Relaxed structures from a DFT study of a free-standing (100) film of 6 cation layers cut from polar orthorhombic (Pca21) Hf0.5Zr0.5O2; polar axis c, Hf and Zr in alternate planes, with 1 HCl taken up on each face per 26 Å² cell

They can include metastable forms, forms that only their symmetry keeps from distorting, and reference structures, such as a clean host or a free molecule. Many lattices were held, and may come from another functional. Learned potentials proposed many of the starting structures, and made any amorphous part.

A film (2 Cl, 2 H, 6 Hf, 24 O and 6 Zr atoms), relaxed in r2SCAN+rVV10:
40
Lattice="5.0387 0 0 0 5.0614 0 0 0 30.9" pbc="T T F"
Cl 2.925 4.688 6.984
H 0.986 1.074 7.786
O 2.16 2.166 7.908
O 0.294 0.428 8.098
Zr 1.347 3.713 8.767
Hf 3.599 1.218 8.95
O 4.621 2.975 9.383
O 2.338 5 10.055
O 2.364 2.463 10.405
O 4.719 0.448 10.74
Zr 3.724 3.732 11.333
Hf 1.345 1.156 11.663
O 0.35 2.958 12.158
O 2.705 4.953 12.703
O 2.693 2.407 12.972
O 0.324 0.43 13.399
Zr 1.338 3.674 13.971
Hf 3.686 1.141 14.298
O 4.685 2.943 14.817
O 2.332 4.942 15.335
O 2.333 2.393 15.582
O 4.712 0.421 16.045
Zr 3.702 3.666 16.603
Hf 1.355 1.126 16.931
O 0.354 2.931 17.464
O 2.704 4.934 17.945
O 2.711 2.38 18.213
O 0.331 0.413 18.704
Zr 1.334 3.655 19.239
Hf 3.713 1.16 19.565
O 4.709 2.918 20.132
O 2.355 4.974 20.509
O 2.347 2.408 20.856
O 4.649 0.396 21.479
Zr 3.605 3.696 21.971
Hf 1.366 1.118 22.112
O 0.315 2.844 22.795
O 2.14 4.607 22.993
H 1 3.503 23.108
Cl 2.92 2.044 23.916

A film (2 Cl, 2 H, 6 Hf, 24 O and 6 Zr atoms), relaxed in r2SCAN+rVV10:
40
Lattice="5.0387 0 0 0 5.0614 0 0 0 30.9" pbc="T T F"
Cl 2.919 4.705 6.984
H 0.98 1.09 7.786
O 2.156 2.183 7.909
O 0.289 0.444 8.1
Zr 1.342 3.729 8.769
Hf 3.594 1.234 8.952
O 4.616 2.99 9.385
O 2.333 5.016 10.057
O 2.359 2.478 10.407
O 4.714 0.463 10.741
Zr 3.718 3.747 11.335
Hf 1.339 1.171 11.665
O 0.343 2.972 12.16
O 2.698 4.968 12.705
O 2.687 2.422 12.974
O 0.317 0.445 13.401
Zr 1.332 3.688 13.973
Hf 3.678 1.155 14.3
O 4.678 2.956 14.82
O 2.324 4.956 15.339
O 2.327 2.407 15.584
O 4.702 0.435 16.046
Zr 3.698 3.678 16.604
Hf 1.341 1.143 16.934
O 0.348 2.946 17.464
O 2.695 4.949 17.95
O 2.701 2.395 18.217
O 0.316 0.42 18.701
Zr 1.338 3.681 19.246
Hf 3.686 1.15 19.561
O 4.708 2.911 20.125
O 2.335 4.988 20.523
O 2.358 2.424 20.857
O 4.644 0.381 21.464
Zr 3.707 3.659 21.953
Hf 1.315 1.219 22.117
O 0.282 2.83 22.733
O 2.069 4.607 23.05
H 1.384 3.888 23.18
Cl 2.903 2.037 23.916

A film (2 Cl, 2 H, 6 Hf, 24 O and 6 Zr atoms), relaxed in r2SCAN+rVV10:
40
Lattice="5.0387 0 0 0 5.0614 0 0 0 31.1" pbc="T T F"
Cl 2.816 4.758 7.013
H 2.051 1.835 7.185
O 2.221 2.221 8.055
O 0.209 0.342 8.311
Zr 1.262 3.883 8.914
Hf 3.709 1.192 9.172
O 4.656 2.944 9.618
O 2.36 4.997 10.219
O 2.369 2.453 10.566
O 4.737 0.427 10.933
Zr 3.704 3.702 11.518
Hf 1.36 1.179 11.838
O 0.346 2.958 12.351
O 2.706 4.966 12.874
O 2.698 2.421 13.146
O 0.331 0.445 13.585
Zr 1.333 3.69 14.149
Hf 3.692 1.151 14.476
O 4.683 2.957 14.997
O 2.336 4.954 15.513
O 2.331 2.405 15.756
O 4.713 0.434 16.224
Zr 3.701 3.677 16.78
Hf 1.357 1.138 17.107
O 0.357 2.945 17.639
O 2.706 4.946 18.122
O 2.713 2.392 18.387
O 0.335 0.427 18.881
Zr 1.335 3.668 19.413
Hf 3.715 1.171 19.739
O 4.708 2.932 20.306
O 2.357 4.986 20.684
O 2.348 2.42 21.028
O 4.65 0.409 21.653
Zr 3.606 3.709 22.143
Hf 1.367 1.13 22.286
O 0.318 2.857 22.966
O 2.141 4.618 23.167
H 1.003 3.517 23.277
Cl 2.924 2.055 24.087
